Relaxed crystal structures

Cs2AgVS4 (Fddd), relaxed in PBE:
{"group": "Fddd", "origin": 2, "cell": {"a": 5.86, "b": 14.389, "c": 24.873}, "sites": [["Cs", "16g", 0.125, 0.125, 0.447], ["Ag", "8a", 0.125, 0.125, 0.125], ["V", "8b", 0.125, 0.125, 0.625], ["S", "32h", 0.0783, 0.2843, 0.9266]]}

Cs2LiNbS4 (Fddd), relaxed in PBE:
{"group": "Fddd", "origin": 2, "cell": {"a": 6.031, "b": 14.357, "c": 25.207}, "sites": [["Cs", "16g", 0.125, 0.125, 0.4481], ["Li", "8a", 0.125, 0.125, 0.125], ["Nb", "8b", 0.125, 0.125, 0.625], ["S", "32h", 0.1009, 0.2838, 0.9261]]}

Cs2ScInSe4 (Fddd), relaxed in PBE:
{"group": "Fddd", "origin": 2, "cell": {"a": 6.432, "b": 15.163, "c": 26.237}, "sites": [["Cs", "16g", 0.125, 0.125, 0.4455], ["In", "8a", 0.125, 0.125, 0.125], ["Sc", "8b", 0.125, 0.125, 0.625], ["Se", "32h", 0.1189, 0.2767, 0.9282]]}

Cs2BeTiS4 (Fddd), relaxed in PBE:
{"group": "Fddd", "origin": 2, "cell": {"a": 5.508, "b": 14.27, "c": 25.347}, "sites": [["Cs", "16g", 0.125, 0.125, 0.4494], ["Be", "8a", 0.125, 0.125, 0.125], ["Ti", "8b", 0.125, 0.125, 0.625], ["S", "32h", 0.1399, 0.2892, 0.9228]]}
